Relaxed structures from a DFT study of trisilylamine adsorbed on bare Cu2O(111)

They can include metastable forms and reference structures, such as a clean host or a free molecule. Learned potentials proposed many of the starting structures, and made any amorphous part.

A slab (64 Cu, 9 H, 1 N, 32 O and 3 Si atoms), relaxed in r2SCAN+rVV10 with the first 48 atoms held:
109
Lattice="11.9648 0 0 -5.9824 10.3618 0 0 0 30" pbc="T T F"
O 3.5 1.739 5
O 9.482 1.739 5
O 0.509 6.92 5
O 6.491 6.92 5
Cu -1.04 2.603 5.627
Cu 4.942 2.603 5.627
Cu -4.031 7.784 5.627
Cu 1.951 7.784 5.627
Cu 3.378 0.077 5.687
Cu 9.361 0.077 5.687
Cu 2.124 2.662 5.716
Cu 8.107 2.662 5.716
Cu 0.387 5.258 5.687
Cu 6.369 5.258 5.687
Cu -0.867 7.843 5.716
Cu 5.116 7.843 5.716
O 0.505 3.472 6.111
O 6.487 3.472 6.111
O -2.486 8.653 6.111
O 3.496 8.653 6.111
Cu -2.011 4.684 6.224
Cu 3.971 4.684 6.224
Cu -5.002 9.865 6.224
Cu 0.98 9.865 6.224
O -0.15 0.395 7.472
O 5.833 0.395 7.472
O -3.141 5.576 7.472
O 2.841 5.576 7.472
Cu 0.05 3.676 7.914
Cu 6.032 3.676 7.914
Cu -2.941 8.857 7.914
Cu 3.041 8.857 7.914
Cu 1.334 1.229 8.211
Cu 4.325 1.218 8.158
Cu 7.316 1.229 8.211
Cu 10.307 1.218 8.158
Cu -1.658 6.41 8.211
Cu 1.334 6.399 8.158
Cu 4.325 6.41 8.211
Cu 7.316 6.399 8.158
Cu 2.772 3.872 8.253
Cu 8.754 3.872 8.253
Cu -0.219 9.053 8.253
Cu 5.763 9.053 8.253
O 2.842 2.11 8.836
O 8.824 2.11 8.836
O -0.149 7.291 8.836
O 5.833 7.291 8.836
O -0.212 4.006 9.731
O 5.745 3.781 9.755
O 2.767 8.917 9.76
O -3.227 8.988 9.757
Cu 4.253 9.874 10.341
Cu 5.791 2.011 10.357
Cu -0.231 2.268 10.391
Cu 7.26 4.657 10.415
Cu -4.724 9.913 10.356
Cu 4.255 4.679 10.45
Cu -1.72 4.795 10.482
Cu 1.291 4.772 10.537
Cu -3.226 7.291 10.517
Cu -1.718 9.817 10.461
Cu 1.301 9.798 10.491
Cu 2.463 1.976 10.612
Cu 8.96 1.955 10.646
Cu 2.802 7.237 10.569
Cu 5.849 7.241 10.655
Cu -0.195 7.383 10.661
O -0.252 0.493 10.908
O 5.774 0.315 11.137
O 8.697 5.557 11.191
O 2.82 5.527 11.306
Cu 4.137 2.704 12.206
O 9.063 1.852 12.477
O 2.415 1.975 12.452
O 5.906 7.097 12.482
O -0.241 7.567 12.484
Cu 7.428 2.67 12.605
Cu 5.905 5.264 12.568
Cu 5.79 10.015 12.61
Cu 1.057 3.14 12.84
Cu -0.306 5.77 12.847
Cu 9.109 0.071 12.936
Cu -1.594 3.082 12.854
Cu 1.414 8.263 12.871
Cu 2.446 0.222 12.98
Cu 5.635 0.732 12.963
O 5.77 3.443 13.045
Cu 3.39 4.986 13.023
Cu 8.562 5.033 12.992
Cu 4.391 8.008 12.979
Cu -4.645 8.132 13.014
Cu -1.818 8.371 12.951
O -0.291 4.117 13.53
O 2.942 8.799 13.66
O -3.284 8.997 13.785
H 5.628 1.398 14.386
H 4.075 4.515 14.377
H 8.562 4.686 14.532
Si 5.09 3.064 14.559
H 6.558 6.212 14.958
H 3.935 2.493 15.288
Si 7.291 5.016 15.422
N 6.293 3.636 15.677
H 8.023 5.291 16.681
H 5.725 1.491 17.055
Si 6.569 2.703 17.139
H 8.002 2.33 17.222
H 6.209 3.492 18.34

A slab (64 Cu, 9 H, 1 N, 32 O and 3 Si atoms), relaxed in r2SCAN+rVV10 with the first 48 atoms held:
109
Lattice="11.9648 0 0 -5.9824 10.3618 0 0 0 30" pbc="T T F"
O 3.5 1.739 5
O 9.482 1.739 5
O 0.509 6.92 5
O 6.491 6.92 5
Cu -1.04 2.603 5.627
Cu 4.942 2.603 5.627
Cu -4.031 7.784 5.627
Cu 1.951 7.784 5.627
Cu 3.378 0.077 5.687
Cu 9.361 0.077 5.687
Cu 2.124 2.662 5.716
Cu 8.107 2.662 5.716
Cu 0.387 5.258 5.687
Cu 6.369 5.258 5.687
Cu -0.867 7.843 5.716
Cu 5.116 7.843 5.716
O 0.505 3.472 6.111
O 6.487 3.472 6.111
O -2.486 8.653 6.111
O 3.496 8.653 6.111
Cu -2.011 4.684 6.224
Cu 3.971 4.684 6.224
Cu -5.002 9.865 6.224
Cu 0.98 9.865 6.224
O -0.15 0.395 7.472
O 5.833 0.395 7.472
O -3.141 5.576 7.472
O 2.841 5.576 7.472
Cu 0.05 3.676 7.914
Cu 6.032 3.676 7.914
Cu -2.941 8.857 7.914
Cu 3.041 8.857 7.914
Cu 1.334 1.229 8.211
Cu 4.325 1.218 8.158
Cu 7.316 1.229 8.211
Cu 10.307 1.218 8.158
Cu -1.658 6.41 8.211
Cu 1.334 6.399 8.158
Cu 4.325 6.41 8.211
Cu 7.316 6.399 8.158
Cu 2.772 3.872 8.253
Cu 8.754 3.872 8.253
Cu -0.219 9.053 8.253
Cu 5.763 9.053 8.253
O 2.842 2.11 8.836
O 8.824 2.11 8.836
O -0.149 7.291 8.836
O 5.833 7.291 8.836
O 5.739 3.7 9.746
O -0.227 3.907 9.737
O -3.245 8.877 9.745
O 2.736 9.086 9.736
Cu 4.277 4.709 10.285
Cu -4.703 9.878 10.296
Cu 5.707 1.968 10.423
Cu -0.186 2.181 10.425
Cu 1.273 4.804 10.36
Cu 2.789 7.368 10.425
Cu 4.257 9.954 10.352
Cu 7.233 4.544 10.461
Cu -1.732 4.696 10.494
Cu -3.242 7.17 10.48
Cu -1.761 9.71 10.49
Cu 1.21 9.861 10.461
Cu 2.729 1.799 10.651
Cu 8.948 2.073 10.653
Cu 5.722 7.025 10.659
Cu -0.183 7.294 10.669
O -0.195 0.426 10.994
O 2.812 5.623 11.004
O 5.662 0.275 11.193
O 8.681 5.453 11.196
Cu 2.992 4.371 12.409
Cu 5.925 9.531 12.404
O 2.599 1.409 12.472
O 9.032 2.05 12.488
O 5.562 6.611 12.47
O -0.15 7.332 12.509
Cu 7.301 2.706 12.647
Cu 8.979 0.227 12.809
Cu -1.394 3.03 12.752
Cu 5.541 4.794 12.796
Cu -0.003 5.515 12.786
Cu 1.416 8.25 12.831
Cu 6.383 0.314 12.946
Cu 4.151 2.315 12.88
Cu 1.332 2.685 12.855
Cu 4.24 7.836 12.859
Cu -1.868 7.873 12.872
Cu -3.546 9.986 12.924
Cu 8.505 5.023 13.008
Cu 7.078 7.505 13.007
O 5.688 3.091 13.421
O 0.081 3.835 13.423
O 2.958 8.918 13.493
O -3.435 8.332 13.647
H 8.969 4.839 14.476
H 6.444 0.481 14.562
H 6.489 4.895 15.272
H 9.556 0.586 15.384
H -1.489 2.848 15.541
Si 7.838 4.33 15.46
N 7.871 2.612 15.608
Si 6.522 1.534 15.698
H 5.221 2.193 15.888
Si 9.434 1.914 16.035
H 8.482 4.936 16.652
H 6.812 0.6 16.817
H 9.544 1.764 17.507

A slab (64 Cu, 9 H, 1 N, 32 O and 3 Si atoms), relaxed in r2SCAN+rVV10 with the first 48 atoms held:
109
Lattice="11.9648 0 0 -5.9824 10.3618 0 0 0 30" pbc="T T F"
O 3.5 1.739 5
O 9.482 1.739 5
O 0.509 6.92 5
O 6.491 6.92 5
Cu -1.04 2.603 5.627
Cu 4.942 2.603 5.627
Cu -4.031 7.784 5.627
Cu 1.951 7.784 5.627
Cu 3.378 0.077 5.687
Cu 9.361 0.077 5.687
Cu 2.124 2.662 5.716
Cu 8.107 2.662 5.716
Cu 0.387 5.258 5.687
Cu 6.369 5.258 5.687
Cu -0.867 7.843 5.716
Cu 5.116 7.843 5.716
O 0.505 3.472 6.111
O 6.487 3.472 6.111
O -2.486 8.653 6.111
O 3.496 8.653 6.111
Cu -2.011 4.684 6.224
Cu 3.971 4.684 6.224
Cu -5.002 9.865 6.224
Cu 0.98 9.865 6.224
O -0.15 0.395 7.472
O 5.833 0.395 7.472
O -3.141 5.576 7.472
O 2.841 5.576 7.472
Cu 0.05 3.676 7.914
Cu 6.032 3.676 7.914
Cu -2.941 8.857 7.914
Cu 3.041 8.857 7.914
Cu 1.334 1.229 8.211
Cu 4.325 1.218 8.158
Cu 7.316 1.229 8.211
Cu 10.307 1.218 8.158
Cu -1.658 6.41 8.211
Cu 1.334 6.399 8.158
Cu 4.325 6.41 8.211
Cu 7.316 6.399 8.158
Cu 2.772 3.872 8.253
Cu 8.754 3.872 8.253
Cu -0.219 9.053 8.253
Cu 5.763 9.053 8.253
O 2.842 2.11 8.836
O 8.824 2.11 8.836
O -0.149 7.291 8.836
O 5.833 7.291 8.836
O -3.325 8.911 9.727
O 2.837 9.167 9.738
O 5.745 3.782 9.752
O -0.176 3.85 9.759
Cu 4.271 4.77 10.307
Cu 1.229 9.891 10.315
Cu 5.694 2.04 10.383
Cu -1.694 4.691 10.417
Cu 1.305 4.786 10.375
Cu -3.28 7.177 10.393
Cu 2.859 7.452 10.443
Cu -1.817 9.755 10.402
Cu -0.131 2.158 10.526
Cu 7.252 4.604 10.467
Cu -4.746 9.864 10.455
Cu 4.335 9.992 10.465
Cu 5.709 7.091 10.648
Cu 2.802 1.934 10.667
Cu 8.952 2.235 10.665
Cu 0.047 7.362 10.653
O 5.649 0.297 11.011
O 2.792 5.698 11.002
O 8.745 5.477 11.123
O -0.166 0.447 11.242
Cu 6.72 0.589 12.541
O 2.797 1.715 12.51
O 9.098 2.437 12.503
Cu 3.127 4.639 12.529
O 5.621 6.911 12.481
O 0.215 7.481 12.486
Cu 7.241 7.806 12.632
Cu -1.517 8.043 12.699
Cu -3.217 10.249 12.733
Cu 4.329 8.191 12.792
Cu 1.453 2.913 12.92
Cu 7.37 2.926 12.905
Cu -1.325 3.348 12.924
Cu 5.599 5.101 12.854
Cu -2.428 5.698 12.861
Cu 0.136 5.688 12.928
Cu 1.654 8.568 12.879
Cu 9.081 0.657 12.967
Cu 4.346 2.606 12.964
Cu -5.823 10.113 12.97
O -3.166 8.515 13.271
O 5.797 3.456 13.591
O 0.205 4.016 13.601
O 3.146 9.329 13.559
H -3.263 5.965 14.304
H 5.901 10.012 14.533
H -3.713 10.222 15.428
H 5.829 5.514 15.478
Si -3.336 6.914 15.521
H 4.521 7.577 15.521
N 7.133 7.792 15.618
Si -4.993 9.505 15.556
H -2.14 7.763 15.653
Si 5.706 6.87 16.07
H -3.378 5.92 16.626
H -5.731 9.957 16.764
H 5.584 6.767 17.544

A slab (64 Cu, 9 H, 1 N, 32 O and 3 Si atoms), relaxed in r2SCAN+rVV10 with the first 48 atoms held:
109
Lattice="11.9648 0 0 -5.9824 10.3618 0 0 0 30" pbc="T T F"
O 3.5 1.739 5
O 9.482 1.739 5
O 0.509 6.92 5
O 6.491 6.92 5
Cu -1.04 2.603 5.627
Cu 4.942 2.603 5.627
Cu -4.031 7.784 5.627
Cu 1.951 7.784 5.627
Cu 3.378 0.077 5.687
Cu 9.361 0.077 5.687
Cu 2.124 2.662 5.716
Cu 8.107 2.662 5.716
Cu 0.387 5.258 5.687
Cu 6.369 5.258 5.687
Cu -0.867 7.843 5.716
Cu 5.116 7.843 5.716
O 0.505 3.472 6.111
O 6.487 3.472 6.111
O -2.486 8.653 6.111
O 3.496 8.653 6.111
Cu -2.011 4.684 6.224
Cu 3.971 4.684 6.224
Cu -5.002 9.865 6.224
Cu 0.98 9.865 6.224
O -0.15 0.395 7.472
O 5.833 0.395 7.472
O -3.141 5.576 7.472
O 2.841 5.576 7.472
Cu 0.05 3.676 7.914
Cu 6.032 3.676 7.914
Cu -2.941 8.857 7.914
Cu 3.041 8.857 7.914
Cu 1.334 1.229 8.211
Cu 4.325 1.218 8.158
Cu 7.316 1.229 8.211
Cu 10.307 1.218 8.158
Cu -1.658 6.41 8.211
Cu 1.334 6.399 8.158
Cu 4.325 6.41 8.211
Cu 7.316 6.399 8.158
Cu 2.772 3.872 8.253
Cu 8.754 3.872 8.253
Cu -0.219 9.053 8.253
Cu 5.763 9.053 8.253
O 2.842 2.11 8.836
O 8.824 2.11 8.836
O -0.149 7.291 8.836
O 5.833 7.291 8.836
O -0.238 3.871 9.747
O 2.7 9.122 9.721
O 5.812 3.771 9.758
O -3.241 8.923 9.758
Cu 4.328 4.746 10.287
Cu 1.289 4.759 10.335
Cu -0.2 2.136 10.403
Cu 2.807 7.409 10.413
Cu -4.738 9.813 10.389
Cu -1.742 9.786 10.427
Cu 1.201 9.932 10.443
Cu 4.227 9.934 10.354
Cu 5.74 2.054 10.458
Cu 7.279 4.618 10.541
Cu -1.748 4.696 10.463
Cu -3.242 7.21 10.482
Cu 5.721 7.086 10.649
Cu 0.036 7.267 10.644
Cu 2.794 1.835 10.675
Cu 8.841 2.199 10.663
O 2.817 5.645 10.925
O 11.729 0.383 10.987
O 5.662 0.343 11.17
O 8.738 5.523 11.263
Cu 3.038 4.556 12.447
O 2.806 1.56 12.517
O 8.902 2.278 12.501
O 5.612 6.935 12.48
O 0.151 7.285 12.476
Cu -1.567 8.04 12.455
Cu 7.142 7.981 12.613
Cu -1.449 3.105 12.837
Cu 0.207 5.449 12.756
Cu 4.278 8.148 12.835
Cu 1.605 8.357 12.806
Cu 5.67 10.338 12.841
Cu 8.91 0.493 12.92
Cu 1.443 2.783 12.854
Cu 7.189 2.825 12.883
Cu 5.537 5.123 12.854
Cu -2.294 5.579 12.917
Cu 6.289 0.229 12.972
Cu 4.257 2.574 12.988
O -3.176 8.638 13.252
O 0.09 3.799 13.477
O 5.677 3.48 13.606
O 3.01 9.191 13.575
Cu 1.76 0.473 13.74
H -5.651 10.311 14.299
H 5.607 0.255 14.438
H -2.314 5.947 14.538
Si -3.077 8.91 14.863
H 2.881 0.056 15.132
H 0.079 6.229 15.242
N -1.501 8.359 15.37
Si -1.313 6.638 15.507
H 1.102 8.803 15.479
Si -0.199 9.498 15.51
H -4.098 8.178 15.642
H -0.335 10.323 16.734
H -1.793 6.133 16.815

A slab (64 Cu, 9 H, 1 N, 32 O and 3 Si atoms), relaxed in r2SCAN+rVV10 with the first 48 atoms held:
109
Lattice="11.9648 0 0 -5.9824 10.3618 0 0 0 30" pbc="T T F"
O 3.5 1.739 5
O 9.482 1.739 5
O 0.509 6.92 5
O 6.491 6.92 5
Cu -1.04 2.603 5.627
Cu 4.942 2.603 5.627
Cu -4.031 7.784 5.627
Cu 1.951 7.784 5.627
Cu 3.378 0.077 5.687
Cu 9.361 0.077 5.687
Cu 2.124 2.662 5.716
Cu 8.107 2.662 5.716
Cu 0.387 5.258 5.687
Cu 6.369 5.258 5.687
Cu -0.867 7.843 5.716
Cu 5.116 7.843 5.716
O 0.505 3.472 6.111
O 6.487 3.472 6.111
O -2.486 8.653 6.111
O 3.496 8.653 6.111
Cu -2.011 4.684 6.224
Cu 3.971 4.684 6.224
Cu -5.002 9.865 6.224
Cu 0.98 9.865 6.224
O -0.15 0.395 7.472
O 5.833 0.395 7.472
O -3.141 5.576 7.472
O 2.841 5.576 7.472
Cu 0.05 3.676 7.914
Cu 6.032 3.676 7.914
Cu -2.941 8.857 7.914
Cu 3.041 8.857 7.914
Cu 1.334 1.229 8.211
Cu 4.325 1.218 8.158
Cu 7.316 1.229 8.211
Cu 10.307 1.218 8.158
Cu -1.658 6.41 8.211
Cu 1.334 6.399 8.158
Cu 4.325 6.41 8.211
Cu 7.316 6.399 8.158
Cu 2.772 3.872 8.253
Cu 8.754 3.872 8.253
Cu -0.219 9.053 8.253
Cu 5.763 9.053 8.253
O 2.842 2.11 8.836
O 8.824 2.11 8.836
O -0.149 7.291 8.836
O 5.833 7.291 8.836
O -0.423 3.71 9.721
O 5.768 3.905 9.742
O -3.367 9.11 9.719
O 2.865 8.998 9.762
Cu 1.126 4.598 10.244
Cu 5.798 2.157 10.309
Cu 7.274 4.816 10.319
Cu 2.773 7.228 10.319
Cu -1.813 9.922 10.341
Cu 1.34 9.858 10.34
Cu 4.215 4.645 10.43
Cu -1.813 4.731 10.412
Cu -3.324 7.409 10.428
Cu -0.357 2.056 10.598
Cu 2.532 2.326 10.63
Cu 5.533 7.137 10.637
Cu 4.302 9.832 10.606
Cu -4.74 9.993 10.59
Cu 8.734 1.966 10.658
Cu -0.472 7.342 10.661
O 5.784 0.391 10.806
O 2.638 5.47 10.906
O -3.24 5.702 11.097
O 11.71 0.365 11.414
Cu 1.514 5.973 12.344
O 2.281 2.527 12.443
O 5.216 6.914 12.432
Cu 2.788 0.67 12.543
O 8.548 1.873 12.486
O -0.935 7.516 12.453
Cu 5.2 0.519 12.607
Cu 8.003 4.953 12.71
Cu 8.328 0.083 12.835
Cu 4.021 3.016 12.838
Cu 0.738 3.478 12.794
Cu 3.629 7.819 12.795
Cu -2.192 8.934 12.826
Cu 9.846 3.112 12.899
Cu 5.506 5.157 12.93
Cu 0.711 8.166 12.943
Cu 6.994 2.716 12.969
Cu -0.82 5.761 12.953
Cu 6.88 7.407 13.013
Cu -5.601 10.323 13.097
O 2.286 8.786 13.536
H 4.015 0.069 13.618
O -0.776 4.086 13.591
O 5.55 3.51 13.663
O -3.606 7.99 13.939
H 10.075 0.241 14.929
N -5.276 10.062 14.997
H 2.509 1.679 15.091
H 4.76 8.239 15.088
Si -4.062 8.757 15.29
H 0.137 2.253 15.374
Si 5.027 9.624 15.532
Si 1.213 1.283 15.68
H -2.912 9.437 15.932
H 7.236 7.834 16.243
H 4.98 9.72 17.014
H 1.349 1.115 17.149

A slab (64 Cu, 9 H, 1 N, 32 O and 3 Si atoms), relaxed in r2SCAN+rVV10 with the first 48 atoms held:
109
Lattice="11.9648 0 0 -5.9824 10.3618 0 0 0 30" pbc="T T F"
O 3.5 1.739 5
O 9.482 1.739 5
O 0.509 6.92 5
O 6.491 6.92 5
Cu -1.04 2.603 5.627
Cu 4.942 2.603 5.627
Cu -4.031 7.784 5.627
Cu 1.951 7.784 5.627
Cu 3.378 0.077 5.687
Cu 9.361 0.077 5.687
Cu 2.124 2.662 5.716
Cu 8.107 2.662 5.716
Cu 0.387 5.258 5.687
Cu 6.369 5.258 5.687
Cu -0.867 7.843 5.716
Cu 5.116 7.843 5.716
O 0.505 3.472 6.111
O 6.487 3.472 6.111
O -2.486 8.653 6.111
O 3.496 8.653 6.111
Cu -2.011 4.684 6.224
Cu 3.971 4.684 6.224
Cu -5.002 9.865 6.224
Cu 0.98 9.865 6.224
O -0.15 0.395 7.472
O 5.833 0.395 7.472
O -3.141 5.576 7.472
O 2.841 5.576 7.472
Cu 0.05 3.676 7.914
Cu 6.032 3.676 7.914
Cu -2.941 8.857 7.914
Cu 3.041 8.857 7.914
Cu 1.334 1.229 8.211
Cu 4.325 1.218 8.158
Cu 7.316 1.229 8.211
Cu 10.307 1.218 8.158
Cu -1.658 6.41 8.211
Cu 1.334 6.399 8.158
Cu 4.325 6.41 8.211
Cu 7.316 6.399 8.158
Cu 2.772 3.872 8.253
Cu 8.754 3.872 8.253
Cu -0.219 9.053 8.253
Cu 5.763 9.053 8.253
O 2.842 2.11 8.836
O 8.824 2.11 8.836
O -0.149 7.291 8.836
O 5.833 7.291 8.836
O 5.593 3.714 9.731
O -0.266 3.928 9.728
O -3.135 8.925 9.754
O 2.766 9.103 9.752
Cu 4.319 9.958 10.307
Cu -0.181 2.197 10.382
Cu 7.085 4.568 10.429
Cu -1.828 4.702 10.385
Cu 4.172 4.718 10.399
Cu 1.231 4.822 10.372
Cu -3.283 7.185 10.385
Cu 2.744 7.385 10.419
Cu -4.619 9.84 10.366
Cu 1.258 9.909 10.444
Cu -1.657 9.783 10.512
Cu 5.714 2.049 10.565
Cu 2.748 1.89 10.655
Cu 8.696 2.231 10.661
Cu 5.689 7.065 10.652
Cu -0.1 7.407 10.693
O -0.108 0.435 10.932
O 8.573 5.457 11.07
O 2.719 5.673 11.065
O 5.776 0.328 11.272
Cu -0.37 5.686 12.339
H -0.124 7.317 12.285
Cu -1.687 7.869 12.428
O 2.541 1.685 12.478
O 8.658 2.483 12.482
O 5.607 6.86 12.481
Cu 11.3 0.008 12.642
Cu 1.179 2.908 12.704
Cu -1.649 3.282 12.737
Cu 2.825 4.858 12.811
Cu 7.228 7.733 12.781
Cu 0.079 9.757 12.837
Cu -3.336 10.227 12.756
Cu 6.958 3.022 12.902
Cu -2.9 5.599 12.89
Cu 3.988 2.686 12.998
Cu 5.39 5.119 12.998
Cu 9.134 0.864 13.166
O -0.093 4.08 13.24
Cu 4.568 8.176 13.195
O -3.186 8.509 13.293
O 5.417 3.476 13.724
H 1.942 5.745 13.945
O 4.005 9.759 13.959
Cu 2.288 9.148 14.125
H -2.906 5.92 14.436
O 0.5 8.82 14.399
Si 1.237 5.518 15.293
N -0.309 6.322 15.357
H -1.668 4.03 15.5
Si -1.816 5.495 15.477
Si -0.292 8.063 15.606
H 1.165 4.098 15.675
H -1.709 8.484 15.654
H 2.124 6.269 16.221
H -2.568 5.973 16.662
H 0.418 8.348 16.875

A slab (64 Cu and 32 O atoms), relaxed in r2SCAN+rVV10 with the first 48 atoms held:
96
Lattice="11.9648 0 0 -5.9824 10.3618 0 0 0 26" pbc="T T F"
O 3.5 1.739 5
O 9.482 1.739 5
O 0.509 6.92 5
O 6.491 6.92 5
Cu -1.04 2.603 5.627
Cu 4.942 2.603 5.627
Cu -4.031 7.784 5.627
Cu 1.951 7.784 5.627
Cu 3.378 0.077 5.687
Cu 9.361 0.077 5.687
Cu 2.124 2.662 5.716
Cu 8.107 2.662 5.716
Cu 0.387 5.258 5.687
Cu 6.369 5.258 5.687
Cu -0.867 7.843 5.716
Cu 5.116 7.843 5.716
O 0.505 3.472 6.111
O 6.487 3.472 6.111
O -2.486 8.653 6.111
O 3.496 8.653 6.111
Cu -2.011 4.684 6.224
Cu 3.971 4.684 6.224
Cu -5.002 9.865 6.224
Cu 0.98 9.865 6.224
O -0.15 0.395 7.472
O 5.833 0.395 7.472
O -3.141 5.576 7.472
O 2.841 5.576 7.472
Cu 0.05 3.676 7.914
Cu 6.032 3.676 7.914
Cu -2.941 8.857 7.914
Cu 3.041 8.857 7.914
Cu 1.334 1.229 8.211
Cu 4.325 1.218 8.158
Cu 7.316 1.229 8.211
Cu 10.307 1.218 8.158
Cu -1.658 6.41 8.211
Cu 1.334 6.399 8.158
Cu 4.325 6.41 8.211
Cu 7.316 6.399 8.158
Cu 2.772 3.872 8.253
Cu 8.754 3.872 8.253
Cu -0.219 9.053 8.253
Cu 5.763 9.053 8.253
O 2.842 2.11 8.836
O 8.824 2.11 8.836
O -0.149 7.291 8.836
O 5.833 7.291 8.836
O 5.693 3.682 9.747
O -0.29 3.961 9.697
O -3.209 9.052 9.745
O 2.838 9.053 9.745
Cu -1.903 4.702 10.207
Cu 2.773 7.297 10.31
Cu 1.348 9.991 10.294
Cu -0.252 2.264 10.432
Cu 4.23 4.626 10.421
Cu 1.217 4.814 10.362
Cu -4.69 9.975 10.384
Cu 4.308 9.987 10.363
Cu 5.79 1.976 10.533
Cu 7.178 4.569 10.467
Cu -3.195 7.322 10.458
Cu -1.656 9.783 10.471
Cu 8.784 2.133 10.677
Cu 2.558 2.199 10.653
Cu 6.001 7.112 10.654
Cu -0.558 7.266 10.744
O -0.199 0.522 11.009
O 2.749 5.59 11.026
O 8.627 5.57 11.064
O 5.821 0.234 11.216
Cu -1.914 5.777 12.324
Cu 0.306 9.198 12.372
O 8.843 2.219 12.523
O 2.226 2.297 12.477
O 6.294 6.933 12.468
Cu -1.89 8.202 12.514
Cu 3.344 6.412 12.629
Cu 7.12 2.873 12.703
Cu 3.926 2.955 12.744
Cu -1.685 3.366 12.717
Cu 0.868 3.535 12.673
Cu 5.723 5.222 12.773
Cu 5.934 10.214 12.806
Cu 2.435 0.498 12.866
Cu -4.402 8.213 12.923
Cu 9.452 0.586 13.068
Cu 0.302 6.396 13.066
O -0.469 4.714 13.18
Cu 5.036 8.033 13.19
O 5.536 3.507 13.281
O -3.055 9.254 13.503
O 0.92 8.005 13.584
Cu 2.619 8.572 13.604
O 4.19 9.485 13.887
